Relaxed structures: R-3m PtCoO2(0001) on P42/nmc Nb4O5(100)

14 cells of PtCoO2(0001) on 3 of Nb4O5(100), with [10-10] along [001]; the film is strained by +1.1% and −1.6% in the plane and +0.3% along its normal. The learned potential PET-MAD placed the film on the substrate, for up to three pairs of terminations. DFT then relaxed up to 6 Å on each side of the interface, with the rest of the substrate held and the rest of the film rigid, and the same atoms of each slab alone.

The interface (28 Co, 48 Nb, 116 O and 28 Pt atoms), relaxed in r2SCAN+rVV10:
220
Lattice="4.8001 0 0 0 19.9343 0 0 0 38.4" pbc="T T F"
O 4.723 1.556 7.347
O 4.726 5.09 7.342
O 4.723 8.201 7.347
O 4.726 11.735 7.342
O 4.723 14.845 7.347
O 4.726 18.379 7.342
Nb 3.835 3.324 7.673
Nb 3.835 9.969 7.673
Nb 3.835 16.613 7.673
O 2.402 1.931 7.816
O 2.403 4.71 7.82
O 2.402 8.576 7.816
O 2.403 11.355 7.82
O 2.402 15.22 7.816
O 2.403 18 7.82
Nb 3.421 0 7.945
Nb 3.421 6.645 7.945
Nb 3.421 13.29 7.945
Nb 1.032 1.339 9.164
Nb 1.031 5.304 9.164
Nb 1.032 7.984 9.164
Nb 1.031 11.949 9.164
Nb 1.032 14.629 9.164
Nb 1.031 18.594 9.164
O 0.034 3.32 9.29
O 0.034 9.965 9.29
O 0.034 16.61 9.29
Nb 3.414 0.003 10.558
O 2.407 1.884 10.641
O 2.407 4.763 10.643
Nb 3.414 6.647 10.558
O 2.407 8.529 10.641
O 2.407 11.408 10.643
Nb 3.414 13.292 10.558
O 2.407 15.174 10.641
O 2.407 18.053 10.643
O 0.012 1.435 11.101
O 0.011 5.211 11.1
O 0.012 8.079 11.101
O 0.011 11.856 11.1
O 0.012 14.724 11.101
O 0.011 18.501 11.1
Nb 3.792 3.323 11.237
Nb 3.792 9.968 11.237
Nb 3.792 16.612 11.237
O 2.4 0 12.536
Nb 1.415 1.964 12.536
Nb 1.415 4.681 12.536
O 2.4 6.645 12.536
Nb 1.415 8.609 12.536
Nb 1.415 11.325 12.536
O 2.4 13.29 12.536
Nb 1.415 15.254 12.536
Nb 1.415 17.97 12.536
Nb 3.816 3.322 13.894
Nb 3.816 9.967 13.894
Nb 3.816 16.612 13.894
O 0 1.418 13.953
O 0 5.227 13.953
O 0 8.062 13.953
O 0 11.872 13.953
O 0 14.707 13.953
O 0 18.517 13.953
O 2.402 1.903 14.427
O 2.398 4.742 14.443
O 2.4 8.544 14.435
O 2.4 11.39 14.435
O 2.398 15.193 14.443
O 2.402 18.031 14.427
Nb 3.364 0 14.486
Nb 3.387 6.643 14.486
Nb 3.387 13.291 14.486
Nb 0.974 1.402 15.837
Nb 0.974 18.532 15.837
Nb 0.998 5.287 15.868
Nb 1.027 7.971 15.863
Nb 1.027 11.963 15.863
Nb 0.998 14.647 15.868
O 4.677 3.344 15.972
O 4.709 9.967 16.013
O 4.677 16.591 15.971
Nb 3.479 0 17.166
O 2.43 1.989 17.176
Nb 3.406 6.652 17.182
Nb 3.406 13.283 17.182
O 2.43 17.946 17.176
O 2.441 4.77 17.303
O 2.478 8.577 17.272
O 2.478 11.358 17.273
O 2.441 15.165 17.302
O 4.758 1.472 17.742
O 4.759 18.462 17.742
O 4.792 5.252 17.759
O 0.035 8.051 17.801
Nb 3.934 9.967 17.795
O 0.035 11.884 17.8
O 4.793 14.682 17.758
Nb 3.831 3.351 17.952
Nb 3.832 16.583 17.951
O 1.964 0 18.414
Nb 1.491 1.78 19.101
O 2.4 6.655 19.142
O 2.398 13.28 19.142
Nb 1.492 18.155 19.101
Nb 1.342 4.73 19.206
Nb 1.425 8.402 19.236
Nb 1.423 11.533 19.237
Nb 1.341 15.205 19.206
Pt 0.498 0.002 21.041
Pt 2.51 9.969 21.017
Pt 2.932 1.391 21.085
Pt 0.395 2.892 21.087
Pt 2.862 4.151 21.102
Pt 0.041 8.547 21.139
Pt 0.04 11.391 21.139
Pt 2.861 15.788 21.101
Pt 0.394 17.046 21.087
Pt 2.931 18.548 21.085
Pt 0.27 5.686 21.182
Pt 2.631 6.964 21.232
Pt 2.63 12.974 21.232
Pt 0.269 14.253 21.183
O 2.661 7.108 23.24
O 2.654 9.969 23.234
O 2.66 12.831 23.24
O 0.288 0.002 23.298
O 2.693 1.41 23.311
O 0.282 2.841 23.287
O 2.683 4.259 23.291
O 0.259 5.694 23.342
O 0.247 8.539 23.304
O 0.247 11.399 23.305
O 0.259 14.245 23.342
O 2.683 15.68 23.291
O 0.282 17.098 23.287
O 2.693 18.529 23.311
Co 3.445 8.55 24.237
Co 1.042 9.969 24.244
Co 3.445 11.389 24.237
Co 3.472 0.002 24.265
Co 1.075 1.418 24.251
Co 3.466 2.838 24.258
Co 1.063 4.264 24.261
Co 3.454 5.683 24.263
Co 1.04 7.118 24.261
Co 1.04 12.821 24.261
Co 3.454 14.256 24.262
Co 1.063 15.675 24.261
Co 3.466 17.101 24.258
Co 1.075 18.521 24.251
O 1.854 0.002 25.233
O 4.264 1.428 25.231
O 1.853 2.845 25.228
O 4.248 4.273 25.231
O 1.838 5.697 25.228
O 4.232 7.129 25.227
O 1.837 8.551 25.215
O 4.226 9.97 25.218
O 1.837 11.388 25.215
O 4.231 12.81 25.227
O 1.839 14.242 25.228
O 4.248 15.666 25.231
O 1.853 17.094 25.228
O 4.264 18.511 25.231
Pt 1.845 0.003 27.229
Pt 4.245 1.427 27.229
Pt 1.845 2.851 27.229
Pt 4.245 4.275 27.229
Pt 1.845 5.699 27.229
Pt 4.245 7.122 27.229
Pt 1.845 8.546 27.229
Pt 4.245 9.97 27.229
Pt 1.845 11.394 27.229
Pt 4.245 12.818 27.229
Pt 1.845 14.242 27.229
Pt 4.245 15.666 27.229
Pt 1.845 17.09 27.229
Pt 4.245 18.514 27.229
O 1.845 0.004 29.2
O 4.245 1.428 29.2
O 1.845 2.852 29.2
O 4.245 4.276 29.2
O 1.845 5.7 29.2
O 4.245 7.124 29.2
O 1.845 8.548 29.2
O 4.245 9.972 29.2
O 1.845 11.396 29.2
O 4.245 12.819 29.2
O 1.845 14.243 29.2
O 4.245 15.667 29.2
O 1.845 17.091 29.2
O 4.245 18.515 29.2
Co 0.231 0.006 30.2
Co 2.631 1.429 30.2
Co 0.231 2.853 30.2
Co 2.631 4.277 30.2
Co 0.231 5.701 30.2
Co 2.631 7.125 30.2
Co 0.231 8.549 30.2
Co 2.631 9.973 30.2
Co 0.231 11.397 30.2
Co 2.631 12.82 30.2
Co 0.231 14.244 30.2
Co 2.631 15.668 30.2
Co 0.231 17.092 30.2
Co 2.631 18.516 30.2
O 3.422 0.006 31.073
O 1.022 1.43 31.073
O 3.422 2.854 31.073
O 1.022 4.278 31.073
O 3.422 5.702 31.073
O 1.022 7.126 31.073
O 3.422 8.55 31.073
O 1.022 9.973 31.073
O 3.422 11.397 31.073
O 1.022 12.821 31.073
O 3.422 14.245 31.073
O 1.022 15.669 31.073
O 3.422 17.093 31.073
O 1.022 18.517 31.073

The strained slab of R-3m PtCoO2(0001) alone (28 Co, 56 O and 28 Pt atoms), relaxed in r2SCAN+rVV10:
112
Lattice="4.8001 0 0 0 19.9343 0 0 0 23.04" pbc="T T F"
Pt 0.192 0.008 6.619
Pt 2.592 1.432 6.619
Pt 0.192 2.856 6.619
Pt 2.592 4.28 6.619
Pt 0.192 5.704 6.619
Pt 2.592 7.127 6.619
Pt 0.192 8.551 6.619
Pt 2.592 9.975 6.619
Pt 0.192 11.399 6.619
Pt 2.592 12.823 6.619
Pt 0.192 14.247 6.619
Pt 2.592 15.671 6.619
Pt 0.192 17.095 6.619
Pt 2.592 18.518 6.619
O 0.207 0.007 8.659
O 2.608 1.431 8.659
O 0.207 2.855 8.659
O 2.608 4.278 8.659
O 0.207 5.702 8.659
O 2.608 7.126 8.659
O 0.207 8.55 8.659
O 2.608 9.974 8.659
O 0.207 11.398 8.659
O 2.608 12.822 8.659
O 0.207 14.246 8.659
O 2.608 15.669 8.659
O 0.207 17.093 8.659
O 2.608 18.517 8.659
Co 3.395 0.007 9.627
Co 0.995 1.431 9.627
Co 3.395 2.854 9.627
Co 0.995 4.278 9.627
Co 3.395 5.702 9.627
Co 0.995 7.126 9.627
Co 3.395 8.55 9.627
Co 0.995 9.974 9.627
Co 3.395 11.398 9.627
Co 0.995 12.822 9.627
Co 3.395 14.245 9.627
Co 0.995 15.669 9.627
Co 3.395 17.093 9.627
Co 0.995 18.517 9.627
O 1.782 0.007 10.602
O 4.182 1.431 10.602
O 1.782 2.854 10.602
O 4.182 4.278 10.602
O 1.782 5.702 10.602
O 4.182 7.126 10.602
O 1.782 8.55 10.602
O 4.182 9.974 10.602
O 1.782 11.398 10.602
O 4.182 12.822 10.602
O 1.782 14.246 10.602
O 4.182 15.669 10.602
O 1.782 17.093 10.602
O 4.182 18.517 10.602
Pt 1.78 0.004 12.607
Pt 4.179 1.428 12.607
Pt 1.78 2.852 12.607
Pt 4.179 4.276 12.607
Pt 1.78 5.7 12.607
Pt 4.179 7.123 12.607
Pt 1.78 8.547 12.607
Pt 4.179 9.971 12.607
Pt 1.78 11.395 12.607
Pt 4.179 12.819 12.607
Pt 1.78 14.243 12.607
Pt 4.179 15.667 12.607
Pt 1.78 17.091 12.607
Pt 4.179 18.515 12.607
O 1.779 0.005 14.578
O 4.179 1.429 14.578
O 1.779 2.853 14.578
O 4.179 4.277 14.578
O 1.779 5.701 14.578
O 4.179 7.125 14.578
O 1.779 8.549 14.578
O 4.179 9.973 14.578
O 1.779 11.396 14.578
O 4.179 12.82 14.578
O 1.779 14.244 14.578
O 4.179 15.668 14.578
O 1.779 17.092 14.578
O 4.179 18.516 14.578
Co 0.165 0.007 15.578
Co 2.565 1.431 15.578
Co 0.165 2.854 15.578
Co 2.565 4.278 15.578
Co 0.165 5.702 15.578
Co 2.565 7.126 15.578
Co 0.165 8.55 15.578
Co 2.565 9.974 15.578
Co 0.165 11.398 15.578
Co 2.565 12.822 15.578
Co 0.165 14.245 15.578
Co 2.565 15.669 15.578
Co 0.165 17.093 15.578
Co 2.565 18.517 15.578
O 3.356 0.007 16.451
O 0.956 1.431 16.451
O 3.356 2.855 16.451
O 0.956 4.279 16.451
O 3.356 5.703 16.451
O 0.956 7.127 16.451
O 3.356 8.55 16.451
O 0.956 9.974 16.451
O 3.356 11.398 16.451
O 0.956 12.822 16.451
O 3.356 14.246 16.451
O 0.956 15.67 16.451
O 3.356 17.094 16.451
O 0.956 18.518 16.451

The interface (28 Co, 48 Nb, 116 O and 28 Pt atoms), relaxed in r2SCAN+rVV10:
220
Lattice="4.8001 0 0 0 19.9343 0 0 0 38.4" pbc="T T F"
O 4.723 1.556 7.511
O 4.726 5.09 7.506
O 4.723 8.201 7.511
O 4.726 11.735 7.506
O 4.723 14.845 7.511
O 4.726 18.379 7.506
Nb 3.835 3.324 7.837
Nb 3.835 9.969 7.837
Nb 3.835 16.613 7.837
O 2.402 1.931 7.979
O 2.403 4.71 7.984
O 2.402 8.576 7.979
O 2.403 11.355 7.984
O 2.402 15.22 7.979
O 2.403 18 7.984
Nb 3.421 0 8.109
Nb 3.421 6.645 8.109
Nb 3.421 13.29 8.109
Nb 1.032 1.339 9.328
Nb 1.031 5.304 9.328
Nb 1.032 7.984 9.328
Nb 1.031 11.949 9.328
Nb 1.032 14.629 9.328
Nb 1.031 18.594 9.328
O 0.034 3.32 9.454
O 0.034 9.965 9.454
O 0.034 16.61 9.454
Nb 3.414 0.003 10.722
Nb 3.414 6.647 10.722
Nb 3.414 13.292 10.722
O 2.407 1.884 10.805
O 2.407 4.763 10.806
O 2.407 8.529 10.805
O 2.407 11.408 10.806
O 2.407 15.174 10.805
O 2.407 18.053 10.806
O 0.012 1.435 11.265
O 0.011 5.211 11.264
O 0.012 8.079 11.265
O 0.011 11.856 11.264
O 0.012 14.724 11.265
O 0.011 18.501 11.264
Nb 3.792 3.323 11.401
Nb 3.792 9.968 11.401
Nb 3.792 16.612 11.401
O 2.4 0 12.7
Nb 1.415 1.964 12.7
Nb 1.415 4.681 12.7
O 2.4 6.645 12.7
Nb 1.415 8.609 12.7
Nb 1.415 11.325 12.7
O 2.4 13.29 12.7
Nb 1.415 15.254 12.7
Nb 1.415 17.97 12.7
O 0 1.418 14.117
Nb 3.816 3.322 14.058
O 0 5.227 14.117
O 0 8.062 14.117
Nb 3.816 9.967 14.058
O 0 11.872 14.117
O 0 14.707 14.117
Nb 3.816 16.612 14.058
O 0 18.517 14.117
O 2.405 1.885 14.599
O 2.397 4.75 14.591
Nb 3.393 6.645 14.625
O 2.397 8.54 14.591
O 2.405 11.405 14.599
O 2.403 15.184 14.614
O 2.403 18.04 14.614
Nb 3.389 13.295 14.656
Nb 3.389 19.928 14.656
Nb 1.004 1.377 16.03
Nb 0.997 5.29 16.01
Nb 0.997 7.998 16.009
Nb 1.005 11.912 16.03
O 4.707 3.337 16.113
O 4.708 9.952 16.113
Nb 1.011 14.659 16.055
O 4.745 16.612 16.134
Nb 1.012 18.564 16.055
O 2.454 1.998 17.35
O 2.461 4.741 17.326
Nb 3.504 6.645 17.297
O 2.461 8.548 17.324
Nb 3.534 0.011 17.373
O 2.454 11.291 17.351
Nb 3.534 13.278 17.373
O 2.53 15.206 17.379
O 2.53 18.017 17.379
O 4.79 1.476 18.032
Nb 3.869 3.359 17.993
O 0.03 5.226 18.039
O 0.032 8.063 18.036
Nb 3.87 9.928 17.993
O 4.79 11.812 18.033
O 0.12 14.734 18.082
Nb 3.935 16.612 18.1
O 0.121 18.489 18.082
O 2.1 0.13 18.826
O 2.098 13.159 18.825
O 2.289 6.644 18.927
Nb 1.52 1.961 19.319
Nb 1.623 4.838 19.29
Nb 1.625 8.454 19.289
Nb 1.518 11.329 19.319
Nb 1.838 15.055 19.357
Nb 1.838 18.168 19.357
O 0.602 3.743 20.752
O 0.602 9.54 20.754
O 2.803 16.61 20.766
O 0.571 0.973 20.916
O 2.902 2.282 20.904
O 2.896 5.141 20.921
O 0.543 6.64 20.911
O 2.896 8.144 20.921
O 2.902 11.003 20.903
O 0.57 12.312 20.916
O 2.91 13.927 20.945
O 0.544 15.221 20.949
O 0.544 17.999 20.949
O 2.91 19.292 20.944
Co 3.716 0.898 21.907
Co 3.71 3.755 21.9
Co 3.711 6.642 21.88
Co 3.71 9.529 21.9
Co 3.715 12.386 21.908
Co 1.332 2.346 21.997
Co 1.319 5.218 21.975
Co 1.318 8.065 21.974
Co 1.331 10.938 21.996
Co 1.319 13.783 21.959
Co 3.712 15.215 21.97
Co 1.298 16.61 21.998
Co 3.712 18.004 21.969
Co 1.32 19.436 21.959
O 2.123 0.912 22.914
O 4.487 2.344 22.886
O 2.119 3.78 22.908
O 4.477 5.204 22.869
O 2.107 6.642 22.903
O 4.477 8.079 22.869
O 2.119 9.504 22.907
O 4.486 10.941 22.885
O 2.123 12.372 22.914
O 4.5 13.785 22.903
O 2.11 15.199 22.929
O 4.508 16.61 22.94
O 2.11 18.02 22.929
O 4.5 19.434 22.903
Pt 2.113 0.93 24.906
Pt 4.498 2.359 24.895
Pt 2.112 3.786 24.902
Pt 4.493 5.214 24.887
Pt 2.102 6.642 24.899
Pt 4.493 8.069 24.887
Pt 2.112 9.497 24.902
Pt 4.498 10.924 24.895
Pt 2.113 12.353 24.906
Pt 4.504 13.771 24.904
Pt 2.111 15.188 24.915
Pt 4.511 16.609 24.921
Pt 2.111 18.03 24.915
Pt 4.504 19.447 24.904
O 2.109 0.946 26.892
O 4.509 2.37 26.892
O 2.109 3.794 26.892
O 4.509 5.218 26.892
O 2.109 6.642 26.892
O 4.509 8.066 26.892
O 2.109 9.489 26.892
O 4.509 10.913 26.892
O 2.109 12.337 26.892
O 4.509 13.761 26.892
O 2.109 15.185 26.892
O 4.509 16.609 26.892
O 2.109 18.033 26.892
O 4.509 19.457 26.892
Co 0.495 0.946 27.857
Co 2.895 2.37 27.857
Co 0.495 3.793 27.857
Co 2.895 5.217 27.857
Co 0.495 6.641 27.857
Co 2.895 8.065 27.857
Co 0.495 9.489 27.857
Co 2.895 10.913 27.857
Co 0.495 12.337 27.857
Co 2.895 13.761 27.857
Co 0.495 15.184 27.857
Co 2.895 16.608 27.857
Co 0.495 18.032 27.857
Co 2.895 19.456 27.857
O 3.684 0.946 28.795
O 1.284 2.37 28.795
O 3.684 3.794 28.795
O 1.284 5.218 28.795
O 3.684 6.642 28.795
O 1.284 8.066 28.795
O 3.684 9.489 28.795
O 1.284 10.913 28.795
O 3.684 12.337 28.795
O 1.284 13.761 28.795
O 3.684 15.185 28.795
O 1.284 16.609 28.795
O 3.684 18.033 28.795
O 1.284 19.457 28.795
Pt 3.686 0.968 30.905
Pt 1.286 2.392 30.905
Pt 3.686 3.816 30.905
Pt 1.286 5.24 30.905
Pt 3.686 6.664 30.905
Pt 1.286 8.088 30.905
Pt 3.686 9.511 30.905
Pt 1.286 10.935 30.905
Pt 3.686 12.359 30.905
Pt 1.286 13.783 30.905
Pt 3.686 15.207 30.905
Pt 1.286 16.631 30.905
Pt 3.686 18.055 30.905
Pt 1.286 19.479 30.905

The strained slab of R-3m PtCoO2(0001) alone (28 Co, 56 O and 28 Pt atoms), relaxed in r2SCAN+rVV10:
112
Lattice="4.8001 0 0 0 19.9343 0 0 0 23.04" pbc="T T F"
O 0.512 0.943 6.564
O 2.911 2.367 6.564
O 0.511 3.791 6.564
O 2.912 5.215 6.564
O 0.511 6.639 6.564
O 2.912 8.063 6.564
O 0.511 9.487 6.564
O 2.912 10.91 6.564
O 0.511 12.334 6.564
O 2.912 13.758 6.564
O 0.511 15.182 6.564
O 2.911 16.606 6.564
O 0.512 18.03 6.564
O 2.911 19.454 6.564
Co 3.703 0.943 7.449
Co 1.303 2.367 7.449
Co 3.703 3.791 7.449
Co 1.303 5.215 7.449
Co 3.702 6.639 7.449
Co 1.302 8.063 7.449
Co 3.702 9.487 7.449
Co 1.303 10.911 7.449
Co 3.703 12.334 7.449
Co 1.303 13.758 7.449
Co 3.703 15.182 7.449
Co 1.302 16.606 7.449
Co 3.703 18.03 7.449
Co 1.302 19.454 7.449
O 2.088 0.944 8.456
O 4.488 2.367 8.456
O 2.088 3.791 8.456
O 4.488 5.215 8.456
O 2.088 6.639 8.456
O 4.488 8.063 8.456
O 2.088 9.487 8.456
O 4.488 10.911 8.456
O 2.088 12.334 8.456
O 4.488 13.758 8.456
O 2.088 15.182 8.456
O 4.488 16.606 8.456
O 2.088 18.03 8.456
O 4.488 19.454 8.456
Pt 2.091 0.943 10.436
Pt 4.491 2.367 10.436
Pt 2.091 3.791 10.436
Pt 4.491 5.215 10.436
Pt 2.091 6.639 10.436
Pt 4.492 8.062 10.436
Pt 2.092 9.486 10.436
Pt 4.492 10.91 10.436
Pt 2.092 12.334 10.436
Pt 4.492 13.758 10.436
Pt 2.092 15.182 10.436
Pt 4.492 16.606 10.436
Pt 2.091 18.03 10.436
Pt 4.491 19.454 10.436
O 2.091 0.943 12.439
O 4.491 2.367 12.439
O 2.091 3.791 12.439
O 4.491 5.215 12.439
O 2.091 6.639 12.439
O 4.491 8.063 12.439
O 2.091 9.486 12.439
O 4.491 10.91 12.439
O 2.091 12.334 12.439
O 4.491 13.758 12.439
O 2.091 15.182 12.439
O 4.491 16.606 12.439
O 2.091 18.03 12.439
O 4.491 19.454 12.439
Co 0.478 0.943 13.404
Co 2.878 2.367 13.404
Co 0.478 3.791 13.404
Co 2.878 5.214 13.404
Co 0.478 6.638 13.404
Co 2.878 8.062 13.404
Co 0.478 9.486 13.404
Co 2.878 10.91 13.404
Co 0.478 12.334 13.404
Co 2.878 13.758 13.404
Co 0.478 15.182 13.404
Co 2.878 16.605 13.404
Co 0.478 18.029 13.404
Co 2.878 19.453 13.404
O 3.666 0.943 14.342
O 1.266 2.367 14.342
O 3.666 3.791 14.342
O 1.266 5.215 14.342
O 3.666 6.639 14.342
O 1.266 8.063 14.342
O 3.666 9.487 14.342
O 1.266 10.911 14.342
O 3.666 12.334 14.342
O 1.266 13.758 14.342
O 3.666 15.182 14.342
O 1.266 16.606 14.342
O 3.666 18.03 14.342
O 1.266 19.454 14.342
Pt 3.668 0.965 16.452
Pt 1.268 2.389 16.452
Pt 3.668 3.813 16.452
Pt 1.268 5.237 16.452
Pt 3.668 6.661 16.452
Pt 1.268 8.085 16.452
Pt 3.668 9.508 16.452
Pt 1.268 10.932 16.452
Pt 3.668 12.356 16.452
Pt 1.268 13.78 16.452
Pt 3.668 15.204 16.452
Pt 1.268 16.628 16.452
Pt 3.668 18.052 16.452
Pt 1.268 19.476 16.452
